Relaxed surfaces of SiSF2 (Amm2)

Miller indices refer to the conventional cell with roughly a = 3.4 Å, b = 8.6 Å, c = 4.9 Å. A slab's termination, or an adsorbate's site, needn't be the most stable one. Unless it was free, the lattice is the bulk crystal's, which may come from another functional.

A (011) slab (8 F, 4 S and 4 Si atoms), relaxed in r2SCAN+rVV10 with the first 8 atoms held:
16
Lattice="3.2977 0 0 0 4.9235 0 0 0 29.2449" pbc="T T F"
S 1.649 1.872 11.169
Si 0 2.536 12.295
F 0 4.102 12.505
F 0 1.962 13.768
S 1.649 4.413 15.477
Si 0 0.154 16.604
F 0 1.72 16.814
F 0 4.503 18.076
S 1.649 4.337 6.781
Si 0 0.043 7.938
F 0 1.609 8.14
F 0 4.363 9.389
S 1.649 2.012 19.835
Si 0 2.646 20.988
F 0 4.21 21.2
F 0 2.037 22.435

A (031) slab (12 F, 6 S and 6 Si atoms), relaxed in r2SCAN+rVV10 with the first 11 atoms held:
24
Lattice="3.2977 0 0 0 8.6189 0 0 0 28.2322" pbc="T T F"
F 0 4.585 11.527
F 0 1.543 11.825
S 1.649 7.562 11.783
Si 0 0.082 12.426
F 0 0.321 13.988
S 1.649 3.298 14.244
F 0 5.898 14.286
Si 0 4.437 14.888
F 0 4.676 16.45
F 0 1.634 16.747
S 1.649 7.653 16.705
F 0 1.378 6.819
S 1.649 7.405 6.81
Si 0 8.552 7.452
F 0 0.189 9.008
S 1.649 3.207 9.309
F 0 5.793 9.348
Si 0 4.339 9.972
Si 0 0.174 17.36
F 0 0.411 18.916
S 1.649 3.436 19.24
F 0 6.032 19.238
Si 0 4.587 19.875
F 0 4.831 21.428

A (013) slab (14 F, 7 S and 7 Si atoms), relaxed in r2SCAN+rVV10 with the first 11 atoms held:
28
Lattice="3.2977 0 0 0 12.9661 0 0 0 26.0176" pbc="T T F"
F 0 3.611 10.977
Si 0 9.285 11.416
S 1.649 0.711 11.768
F 0 10.693 12.134
F 0 8.255 12.613
Si 0 0.963 13.052
S 1.649 5.354 13.404
F 0 2.371 13.77
F 0 12.898 14.249
Si 0 5.607 14.688
S 1.649 9.998 15.04
S 1.649 12.733 6.867
Si 0 0.033 8.159
S 1.649 4.465 8.519
F 0 1.458 8.828
F 0 11.966 9.344
Si 0 4.676 9.821
S 1.649 9.042 10.121
F 0 6.081 10.531
F 0 7.022 15.375
F 0 4.571 15.869
Si 0 10.193 16.344
S 1.649 1.623 16.687
F 0 11.58 17.09
F 0 9.108 17.479
Si 0 1.892 17.976
F 0 3.314 18.647
F 0 0.865 19.166

A (001) slab (12 F, 6 S and 6 Si atoms), relaxed in r2SCAN+rVV10 with the first 11 atoms held:
24
Lattice="3.2977 0 0 0 8.4817 0 0 0 28.5099" pbc="T T F"
F 0 2.998 11.645
F 0 5.483 11.645
S 1.649 0 11.862
Si 0 0 13.17
F 0 1.243 14.147
F 0 7.239 14.147
S 1.649 4.241 14.363
Si 0 4.241 15.671
F 0 2.998 16.648
F 0 5.483 16.648
S 1.649 0 16.864
S 1.649 0 6.868
Si 0 0 8.188
F 0 1.256 9.135
F 0 7.226 9.135
S 1.649 4.241 9.365
Si 0 4.241 10.684
Si 0 0 18.183
F 0 1.25 19.137
F 0 7.232 19.137
S 1.649 4.241 19.369
Si 0 4.241 20.685
F 0 2.989 21.636
F 0 5.493 21.636
